Relaxed structures: MgInTe2I

In MgInTe2I, every In atom was replaced by Sc or Ga. Each began in the structure of MgInTe2I, and the atoms and the lattice relaxed within its symmetry.

MgGaTe2I (P2/m), held on the lattice of MgInTe2I, relaxed in PBEsol (VASP):
{"group": "P2/m", "cell": {"a": 4.399, "b": 4.154, "c": 8.943, "beta": 100.3}, "sites": [["Ga", "1d", 0.5, 0, 0], ["I", "1c", 0, 0, 0.5], ["Mg", "1h", 0.5, 0.5, 0.5], ["Te", "2n", 0.3463, 0.5, 0.1783]]}
